Relaxed surfaces of AlIn7As8 (F-43m)

Miller indices refer to the conventional cell with roughly a = 12.0 Å. A slab's termination, or an adsorbate's site, needn't be the most stable one. Unless it was free, the lattice is the bulk crystal's, which may come from another functional.

A (110) slab (3 Al, 24 As and 21 In atoms), relaxed in r2SCAN+rVV10 with the first 16 atoms held:
48
Lattice="8.5242 0 0 0 12.055 0 0 0 25.0848" pbc="T T F"
As 4.262 4.584 11.432
In 2.137 3.014 11.528
In 6.387 3.014 11.528
As 0 4.52 11.521
In 2.125 9.041 11.516
In 6.399 9.041 11.516
As 4.262 10.548 11.522
As 0 10.611 11.611
Al 0 0 13.653
In 4.262 0.009 13.653
As 2.041 1.444 13.653
As 6.483 1.444 13.653
In 0 6.028 13.653
In 4.262 6.019 13.653
As 2.131 7.535 13.653
As 6.393 7.535 13.653
As 0 4.746 6.941
As 4.262 10.706 6.949
As 0 10.647 7.024
As 4.262 4.881 7.181
In 2.131 3.494 7.742
In 6.393 3.494 7.742
In 2.164 9.376 7.71
In 6.36 9.376 7.71
In 0 5.978 9.297
In 0 11.982 9.319
In 4.262 11.987 9.277
As 2.131 1.475 9.377
As 6.393 1.475 9.377
Al 4.262 5.999 9.371
As 2.221 7.42 9.43
As 6.303 7.42 9.43
As 0 10.584 15.658
As 0 4.464 15.771
As 4.262 4.509 15.829
As 4.262 10.539 15.795
In 2.129 2.934 15.881
In 6.396 2.934 15.881
In 2.13 9.009 15.856
In 6.394 9.009 15.856
Al 4.262 6.426 17.336
In 0 0.416 17.467
In 4.262 0.418 17.529
In 0 6.425 17.473
As 2.257 7.61 18.109
As 6.267 7.61 18.109
As 2.122 1.707 18.24
As 6.402 1.707 18.24

A (100) slab (2 Al, 16 As and 14 In atoms), relaxed in r2SCAN+rVV10:
32
Lattice="8.5242 0 0 0 8.5242 0 0 0 26.395" pbc="T T F"
In 6.497 2.087 8.381
In 2.028 6.437 8.381
As 2.125 3.953 8.455
As 6.4 4.572 8.455
As 1.989 0.372 8.727
As 6.536 8.152 8.727
In 0 4.262 10.114
In 4.262 4.262 10.085
Al 0 0 10.249
In 4.262 0 10.197
As 8.498 2.071 11.631
As 0.026 6.453 11.631
As 4.279 2.163 11.688
As 4.246 6.361 11.688
In 2.112 2.143 13.168
In 6.405 2.15 13.227
In 2.119 6.374 13.227
In 6.412 6.381 13.168
As 2.099 0.016 14.707
As 6.426 8.508 14.707
As 2.191 4.236 14.764
As 6.333 4.288 14.764
Al 4.262 4.262 16.146
In 4.262 0 16.198
In 0 0 16.31
In 0 4.262 16.281
As 4.635 2.274 17.668
As 3.89 6.251 17.668
As 8.215 2.138 17.94
As 0.309 6.387 17.94
In 2.175 2.234 18.014
In 6.349 6.29 18.014

A (331) slab (4 Al, 32 As and 28 In atoms), relaxed in r2SCAN+rVV10 with the first 32 atoms held:
64
Lattice="8.5242 0 0 4.2621 18.578 0 0 0 24.3713" pbc="T T F"
As 8.524 4.889 9.936
As 6.393 14.178 9.936
As 10.655 14.178 9.936
As 4.262 4.971 10.008
In 2.137 3.421 10.275
In 6.387 3.421 10.275
In 4.262 12.711 10.281
In 8.524 12.703 10.283
As 4.262 17.641 11.217
As 2.221 8.25 11.333
As 6.304 8.25 11.333
As 8.524 17.6 11.318
Al 4.262 6.845 11.664
In 8.524 6.853 11.662
In 6.387 16.135 11.67
In 10.661 16.135 11.67
As 2.131 2.445 12.701
As 6.393 2.445 12.701
As 4.262 11.733 12.701
As 8.524 11.816 12.774
In 4.262 0.978 13.047
In 8.524 0.969 13.049
In 6.399 10.265 13.041
In 10.649 10.265 13.041
As 4.262 5.908 13.982
As 8.524 5.867 14.084
As 6.483 15.094 14.099
As 10.566 15.094 14.099
In 2.137 4.401 14.436
In 6.387 4.401 14.436
In 4.262 13.698 14.428
Al 8.524 13.689 14.43
As 2.132 7.595 6.916
As 6.393 7.595 6.916
As 8.524 16.897 6.914
As 4.262 17.094 7.13
In 4.262 6.545 7.893
In 8.524 6.533 7.883
In 6.394 15.908 7.946
In 10.654 15.908 7.946
As 2.024 1.595 8.448
As 6.5 1.595 8.448
As 8.524 10.931 8.404
As 4.262 10.975 8.361
In 4.262 0.252 8.797
In 6.375 9.495 8.822
In 10.674 9.495 8.822
Al 8.524 0.26 8.912
In 4.262 8.031 15.39
In 8.524 7.987 15.477
In 6.409 17.246 15.468
In 10.639 17.246 15.468
As 4.262 0.11 15.691
As 8.524 0.114 15.7
As 6.399 9.43 15.704
As 10.649 9.43 15.704
Al 8.524 2.388 16.63
In 6.387 11.837 16.728
In 10.662 11.837 16.728
In 4.262 2.487 16.79
As 8.524 13.272 16.885
As 1.987 3.72 17.05
As 6.537 3.72 17.05
As 4.262 13.231 17.105

A (311) slab (3 Al, 24 As and 21 In atoms), relaxed in r2SCAN+rVV10 with the first 16 atoms held:
48
Lattice="8.5242 0 0 -4.2621 14.1358 0 0 0 23.884" pbc="T T F"
In 2.137 3.207 10.805
In 6.387 3.207 10.805
In 0 10.281 10.807
In 4.262 10.277 10.815
As 4.262 7.656 11.166
As 2.041 0.616 11.319
As 6.483 0.616 11.319
As 0 7.71 11.262
Al 0 0 12.625
In 4.262 0.004 12.617
In 2.137 7.073 12.627
In 6.387 7.073 12.627
As 2.131 4.498 13.079
As 6.393 4.498 13.079
As 0 11.566 13.079
As 4.262 11.674 13.06
As 4.251 13.853 7.33
As -0.049 13.977 7.376
In 7.759 2.16 7.547
As 2.264 6.742 7.499
As 6.23 6.768 7.499
In 1.383 9.148 7.643
In 4.931 2.289 7.658
In -1.47 9.19 7.715
In -0.019 6.369 8.869
Al 4.251 6.513 8.936
In 2.1 13.504 8.877
In -2.165 13.661 8.868
As 0.026 3.816 9.435
As 2.148 10.928 9.44
As 4.234 4.041 9.484
As -2.152 11.023 9.465
In -0.033 4.07 14.52
In 2.191 10.998 14.547
In -2.185 11.169 14.529
In 4.323 3.935 14.562
As -0.016 1.401 14.699
As -2.139 8.544 14.886
As 4.247 1.227 15.05
As 2 8.274 15.067
Al -0.224 7.337 15.712
In 6.519 0.161 15.832
In 1.972 0.196 15.856
In 4.325 7.26 15.881
As -0.796 5.249 16.81
As 5.227 5.048 16.894
As -3.027 12.095 16.943
As 3.011 12.064 16.924
